Relaxed surfaces of TaPt3 (I4/mmm)

Miller indices refer to the conventional cell with roughly a = 3.9 Å, c = 8.1 Å. A slab's termination, or an adsorbate's site, needn't be the most stable one. Unless it was free, the lattice is the bulk crystal's, which may come from another functional.

A (112) slab (12 Pt and 4 Ta atoms), relaxed in RPBE:
16
Lattice="4.9487 0 0 0 5.6371 0 0 0 21.8502" pbc="T T F"
Pt 1.584 0 7.375
Pt 4.135 1.376 7.449
Pt 4.135 4.261 7.449
Ta 1.643 2.819 7.644
Ta 0.046 0 9.63
Pt 0.01 2.819 9.737
Pt 2.498 1.408 9.799
Pt 2.498 4.229 9.799
Pt 3.333 0 12.113
Pt 0.845 1.411 12.051
Pt 0.845 4.226 12.051
Ta 3.297 2.819 12.22
Ta 1.7 0 14.206
Pt 4.158 1.442 14.401
Pt 4.158 4.195 14.401
Pt 1.759 2.819 14.475

A (112) slab with C added as an adsorbate (1 C, 24 Pt and 8 Ta atoms), relaxed in RPBE with the first 16 atoms held:
33
Lattice="4.9487 5.6371 0 -4.9487 5.6371 0 0 0 21.8502" pbc="T T F"
Pt -3.364 5.637 6.125
Pt 1.584 5.637 6.125
Pt -0.814 1.376 6.199
Pt -0.814 4.261 6.199
Pt -0.814 7.013 6.199
Pt -0.814 9.898 6.199
Ta 1.643 2.819 6.394
Ta 1.643 8.456 6.394
Ta -4.903 5.637 8.38
Ta 0.046 5.637 8.38
Pt 0.01 2.819 8.487
Pt -2.451 4.229 8.549
Pt 2.498 4.229 8.549
Pt -2.451 7.045 8.549
Pt 2.498 7.045 8.549
Pt 0.01 8.456 8.487
Pt 0.83 1.411 10.816
Pt 0.853 4.214 10.813
Pt -1.583 5.646 10.833
Pt 0.839 7.05 10.78
Pt 0.835 9.892 10.782
Pt 3.334 5.662 10.873
Ta -1.652 8.451 10.94
Ta -1.659 2.84 10.955
Ta -3.169 5.529 13.039
Ta 1.681 5.626 12.963
Pt -0.73 7.055 13.136
Pt -0.756 9.798 13.088
Pt -0.874 1.395 13.2
Pt -0.817 4.219 13.168
Pt 1.729 8.442 13.202
Pt 1.831 2.946 13.391
C 0.862 1.409 14.101

A (112) slab with C added as an adsorbate (1 C, 24 Pt and 8 Ta atoms), relaxed in RPBE with the first 16 atoms held:
33
Lattice="4.9487 5.6371 0 -4.9487 5.6371 0 0 0 21.8502" pbc="T T F"
Pt -3.364 5.637 6.125
Pt 1.584 5.637 6.125
Pt -0.814 1.376 6.199
Pt -0.814 4.261 6.199
Pt -0.814 7.013 6.199
Pt -0.814 9.898 6.199
Ta 1.643 2.819 6.394
Ta 1.643 8.456 6.394
Ta -4.903 5.637 8.38
Ta 0.046 5.637 8.38
Pt 0.01 2.819 8.487
Pt -2.451 4.229 8.549
Pt 2.498 4.229 8.549
Pt -2.451 7.045 8.549
Pt 2.498 7.045 8.549
Pt 0.01 8.456 8.487
Pt 0.809 7.047 10.744
Pt 0.854 1.429 10.82
Pt 0.845 4.24 10.818
Pt 0.818 9.86 10.813
Pt -1.612 5.63 10.857
Pt 3.332 5.629 10.87
Ta -1.652 8.434 10.926
Ta -1.66 2.809 10.958
Ta -3.245 5.627 12.976
Pt -0.842 1.441 13.147
Ta 1.669 5.729 13.055
Pt -0.774 7.035 13.132
Pt -0.862 4.205 13.159
Pt 1.732 8.441 13.217
Pt -0.682 9.826 13.228
Pt 1.631 2.688 13.308
C 2.551 4.196 14.156

A (112) slab with O added as an adsorbate (1 O, 24 Pt and 8 Ta atoms), relaxed in RPBE with the first 16 atoms held:
33
Lattice="4.9487 5.6371 0 -4.9487 5.6371 0 0 0 21.8502" pbc="T T F"
Pt -3.364 5.637 6.125
Pt 1.584 5.637 6.125
Pt -0.814 1.376 6.199
Pt -0.814 4.261 6.199
Pt -0.814 7.013 6.199
Pt -0.814 9.898 6.199
Ta 1.643 2.819 6.394
Ta 1.643 8.456 6.394
Ta -4.903 5.637 8.38
Ta 0.046 5.637 8.38
Pt 0.01 2.819 8.487
Pt -2.451 4.229 8.549
Pt 2.498 4.229 8.549
Pt -2.451 7.045 8.549
Pt 2.498 7.045 8.549
Pt 0.01 8.456 8.487
Pt 0.839 1.398 10.786
Pt 0.843 4.224 10.795
Pt -1.585 5.637 10.81
Pt 3.353 5.637 10.848
Pt 0.843 7.05 10.795
Pt 0.839 9.876 10.786
Ta -1.657 2.834 10.95
Ta -1.657 8.44 10.95
Ta 1.702 5.637 12.936
Pt -0.798 1.459 13.094
Pt -0.8 4.196 13.14
Pt -0.8 7.078 13.14
Pt -0.798 9.816 13.094
Pt 1.751 2.87 13.181
Pt 1.751 8.404 13.181
Ta -3.216 5.638 13.388
O -3.577 5.638 15.093

A (112) slab (24 Pt and 8 Ta atoms), relaxed in RPBE with the first 16 atoms held:
32
Lattice="4.9487 5.6371 0 -4.9487 5.6371 0 0 0 21.8502" pbc="T T F"
Pt -3.364 5.637 6.125
Pt 1.584 5.637 6.125
Pt -0.814 1.376 6.199
Pt -0.814 4.261 6.199
Pt -0.814 7.013 6.199
Pt -0.814 9.898 6.199
Ta 1.643 2.819 6.394
Ta 1.643 8.456 6.394
Ta -4.903 5.637 8.38
Ta 0.046 5.637 8.38
Pt 0.01 2.819 8.487
Pt -2.451 4.229 8.549
Pt 2.498 4.229 8.549
Pt -2.451 7.045 8.549
Pt 2.498 7.045 8.549
Pt 0.01 8.456 8.487
Pt 0.843 1.411 10.803
Pt 0.843 4.226 10.802
Pt 0.843 7.049 10.802
Pt 0.843 9.863 10.803
Pt -1.616 5.637 10.865
Pt 3.332 5.637 10.865
Ta -1.654 2.819 10.969
Ta -1.654 8.456 10.969
Ta -3.258 5.637 12.956
Ta 1.691 5.637 12.957
Pt -0.801 1.443 13.151
Pt 1.748 2.818 13.221
Pt -0.801 4.195 13.151
Pt -0.801 7.079 13.151
Pt 1.748 8.456 13.22
Pt -0.801 9.831 13.151
